Relaxed surfaces of YPt3Al2 (P63/mmc)

Miller indices refer to the conventional cell with roughly a = 4.4 Å, c = 12.7 Å. A slab's termination, or an adsorbate's site, needn't be the most stable one. Unless it was free, the lattice is the bulk crystal's, which may come from another functional.

A (11-20) slab (16 Al, 24 Pt and 8 Y atoms), relaxed in r2SCAN:
48
Lattice="7.4895 0 0 0 12.6664 0 0 0 21.7861" pbc="T T F"
Y 7.423 3.167 7.597
Y 0.067 9.5 7.597
Pt 0 0 7.728
Al 4.947 0.77 7.738
Pt 2.503 1.745 7.694
Pt 2.503 4.588 7.694
Al 4.947 5.563 7.738
Pt 0 6.333 7.728
Al 2.542 7.103 7.738
Pt 4.987 8.078 7.694
Pt 4.987 10.922 7.694
Al 2.542 11.896 7.738
Al 1.268 0.977 9.744
Al 1.268 5.356 9.744
Al 6.221 7.31 9.744
Al 6.221 11.689 9.744
Pt 6.215 1.632 9.797
Y 3.758 3.167 9.804
Pt 6.215 4.702 9.797
Pt 1.274 7.965 9.797
Y 3.731 9.5 9.804
Pt 1.274 11.035 9.797
Pt 3.745 0 9.971
Pt 3.745 6.333 9.971
Pt 0 0 11.815
Pt 0 6.333 11.815
Al 5.013 0.977 12.042
Pt 2.471 1.632 11.989
Y 0.014 3.167 11.982
Pt 2.471 4.702 11.989
Al 5.013 5.356 12.042
Al 2.477 7.31 12.042
Pt 5.019 7.965 11.989
Y 7.476 9.5 11.982
Pt 5.019 11.035 11.989
Al 2.477 11.689 12.042
Al 1.203 0.77 14.048
Al 1.203 5.563 14.048
Al 6.287 7.103 14.048
Al 6.287 11.896 14.048
Pt 3.745 0 14.058
Pt 6.247 1.745 14.092
Pt 6.247 4.588 14.092
Pt 3.745 6.333 14.058
Pt 1.242 8.078 14.092
Pt 1.242 10.922 14.092
Y 3.678 3.167 14.189
Y 3.812 9.5 14.189

A (11-20) slab with F added as an adsorbate (16 Al, 1 F, 24 Pt and 8 Y atoms), relaxed in r2SCAN with the first 24 atoms held:
49
Lattice="7.4895 0 0 0 12.6664 0 0 0 21.7861" pbc="T T F"
Y 7.423 3.167 6.347
Y 0.067 9.5 6.347
Pt 2.503 1.745 6.444
Pt 2.503 4.588 6.444
Pt 4.987 8.078 6.444
Pt 4.987 10.922 6.444
Pt 0 0 6.478
Al 4.947 0.77 6.488
Al 4.947 5.563 6.488
Pt 0 6.333 6.478
Al 2.542 7.103 6.488
Al 2.542 11.896 6.488
Al 1.268 0.977 8.494
Pt 6.215 1.632 8.547
Pt 6.215 4.702 8.547
Al 1.268 5.356 8.494
Al 6.221 7.31 8.494
Pt 1.274 7.965 8.547
Pt 1.274 11.035 8.547
Al 6.221 11.689 8.494
Y 3.758 3.167 8.554
Y 3.731 9.5 8.554
Pt 3.745 0 8.721
Pt 3.745 6.333 8.721
Pt 0 6.327 10.579
Pt 7.483 12.658 10.556
Pt 2.463 1.626 10.744
Y 0.024 3.166 10.71
Pt 5.056 7.995 10.701
Y 7.485 9.496 10.734
Pt 5.021 11.047 10.741
Al 5.007 0.998 10.8
Pt 2.469 4.744 10.763
Al 5.005 5.348 10.771
Al 2.478 7.321 10.78
Al 2.471 11.68 10.796
Pt 3.731 0.02 12.803
Al 1.178 0.73 12.792
Pt 6.249 1.776 12.833
Pt 6.191 4.577 12.802
Pt 3.822 6.451 12.757
Al 6.333 7.103 12.804
Pt 1.239 10.869 12.838
Al 6.276 11.924 12.804
Al 1.259 5.438 12.913
Pt 1.262 7.992 12.856
Y 3.824 9.512 12.929
Y 3.572 3.204 13.015
F 1.885 4.221 14.111

A (11-20) slab with F added as an adsorbate (16 Al, 1 F, 24 Pt and 8 Y atoms), relaxed in r2SCAN with the first 24 atoms held:
49
Lattice="7.4895 0 0 0 12.6664 0 0 0 21.7861" pbc="T T F"
Y 7.423 3.167 6.347
Y 0.067 9.5 6.347
Pt 2.503 1.745 6.444
Pt 2.503 4.588 6.444
Pt 4.987 8.078 6.444
Pt 4.987 10.922 6.444
Pt 0 0 6.478
Al 4.947 0.77 6.488
Al 4.947 5.563 6.488
Pt 0 6.333 6.478
Al 2.542 7.103 6.488
Al 2.542 11.896 6.488
Al 1.268 0.977 8.494
Pt 6.215 1.632 8.547
Pt 6.215 4.702 8.547
Al 1.268 5.356 8.494
Al 6.221 7.31 8.494
Pt 1.274 7.965 8.547
Pt 1.274 11.035 8.547
Al 6.221 11.689 8.494
Y 3.758 3.167 8.554
Y 3.731 9.5 8.554
Pt 3.745 0 8.721
Pt 3.745 6.333 8.721
Pt 0.01 0.007 10.555
Pt 0.01 6.326 10.555
Pt 2.466 1.633 10.727
Y 0.024 3.167 10.717
Pt 2.467 4.699 10.727
Pt 5.016 7.95 10.748
Y 7.452 9.5 10.71
Pt 5.016 11.05 10.749
Al 5.023 0.992 10.781
Al 5.023 5.342 10.78
Al 2.477 7.332 10.801
Al 2.477 11.667 10.802
Pt 3.745 0.041 12.778
Al 1.204 0.759 12.797
Pt 6.262 1.756 12.831
Pt 6.261 4.577 12.83
Al 1.204 5.575 12.796
Pt 3.745 6.293 12.778
Al 6.289 7.096 12.793
Pt 1.204 8.095 12.823
Pt 1.205 10.905 12.824
Al 6.289 11.905 12.792
Y 3.671 3.166 12.93
Y 3.875 9.501 13.121
F 5.142 9.499 14.666
